Relaxed structures: In0.5Ga0.5P/In0.125Al0.375Ga0.5P on GaAs(001)

Each layer is strained to the substrate's lattice, and an alloy is one quasirandom cell.

Bulk In0.125Al0.375Ga0.5P, strained in its (001) plane (6 Al, 8 Ga, 2 In and 16 P atoms), relaxed in r2SCAN+rVV10:
32
Lattice="7.9917 0 0 0 7.9917 0 0 0 10.7162" pbc="T T T"
In 0.001 0 0.666
In 3.996 0.001 0.666
Ga 0.002 3.992 0.667
Al 3.995 3.993 0.664
P 1.997 3.995 2.011
P 5.995 3.995 2.011
P 1.997 -0.001 2.18
P 5.994 0.001 2.185
Ga 1.996 2.032 3.401
Ga 5.995 2.034 3.401
Ga 1.996 5.959 3.402
Al 5.994 5.961 3.399
P 0 2.011 4.714
P 3.995 2.012 4.716
P 0.001 5.98 4.712
P 3.994 5.98 4.714
Ga 0.003 0.001 6.031
Al 3.995 0 6.033
Ga 0.002 3.995 6.024
Ga 3.994 3.994 6.023
P 1.998 3.999 7.32
P 5.994 3.995 7.322
P 1.997 0.004 7.369
P 5.995 -0.001 7.37
Ga 1.995 2.035 8.654
Al 5.995 2.029 8.654
Al 1.996 5.965 8.661
Al 5.996 5.961 8.657
P 0 2.094 9.96
P 3.995 2.094 9.958
P -0.001 5.894 9.959
P 3.996 5.894 9.957

A superlattice of the two layers (8 Al, 24 Ga, 16 In and 48 P atoms), relaxed in r2SCAN:
96
Lattice="7.9917 0 0 0 7.9917 0 0 0 33.0688" pbc="T T T"
Ga 4.005 4.008 0.686
Ga 7.972 4.012 0.687
Ga 4.01 7.967 0.657
In 7.969 7.972 0.696
P 1.995 3.994 1.947
P 2.115 0.001 2.04
P 5.985 4.074 2.023
P 5.868 7.895 2.12
In 2.044 2.032 3.521
In 5.953 2.022 3.515
Ga 5.948 5.95 3.473
In 2.033 5.959 3.516
P 7.869 5.989 4.841
P 0.002 1.988 4.977
P 4.113 5.883 4.968
P 4.001 2.106 5.104
Ga 4.041 4.037 6.443
In 7.955 4.032 6.435
In 7.945 7.942 6.437
In 4.035 7.952 6.438
P 2.109 4.105 7.798
P 5.889 3.999 7.917
P 1.996 7.878 7.907
P 5.989 0.003 8.026
In 2.038 2.026 9.259
Ga 5.954 2.03 9.279
Ga 2.041 5.959 9.25
Ga 5.961 5.968 9.263
P 0.004 5.892 10.502
P 7.886 2.1 10.615
P 4.003 5.998 10.626
P 4.105 1.984 10.74
Ga 7.954 4.036 11.944
Ga 4.031 4.029 11.967
Ga 4.042 7.948 12.024
In 7.962 7.954 11.977
P 1.992 4.002 13.186
P 5.997 4.109 13.314
P 2.095 7.99 13.349
P 5.915 7.875 13.475
In 2.016 2.062 14.788
In 5.981 2.053 14.796
In 2.015 5.933 14.799
Ga 5.984 5.929 14.826
P 4.092 5.867 16.249
P 7.903 5.886 16.22
P 0.005 2.101 16.301
P 3.996 2.116 16.335
Al 4.016 4.012 17.708
Ga 7.977 4.011 17.679
In 4.014 7.968 17.666
In 7.974 7.971 17.662
P 1.992 4.024 19.012
P 6.003 4.006 19.049
P 5.996 0.003 19.204
P 1.997 7.98 19.16
Ga 1.994 2.034 20.379
Ga 5.997 2.036 20.413
Ga 1.993 5.971 20.413
Al 5.996 5.971 20.422
P 0.007 2.014 21.71
P 3.988 2.015 21.71
P 0.003 5.986 21.722
P 3.992 5.986 21.721
Ga 0.005 0.007 23.026
Al 3.991 0.007 23.029
Ga 0.004 3.996 23.022
Ga 3.991 3.997 23.021
P 1.997 4.002 24.318
P 5.994 3.997 24.317
P 1.995 0.008 24.359
P 5.996 0.004 24.356
Ga 1.993 2.034 25.641
Al 5.996 2.028 25.64
Al 1.993 5.973 25.647
Al 5.996 5.969 25.643
P 3.994 2.085 26.932
P 7.991 2.09 26.944
P 0 5.902 26.946
P 3.993 5.908 26.935
Al 3.99 3.992 28.328
In 0.002 0.004 28.377
In 3.991 0.005 28.376
Ga 0.002 3.992 28.358
P 2.013 3.987 29.683
P 5.974 3.994 29.669
P 1.995 0.007 29.901
P 5.992 0.004 29.892
Ga 2.008 2.053 31.114
Ga 5.98 2.056 31.079
Ga 2.008 5.938 31.078
Al 5.98 5.94 31.066
P 7.985 5.881 32.335
P 4.015 2.018 32.438
P 7.97 2.105 32.376
P 3.997 5.964 32.399
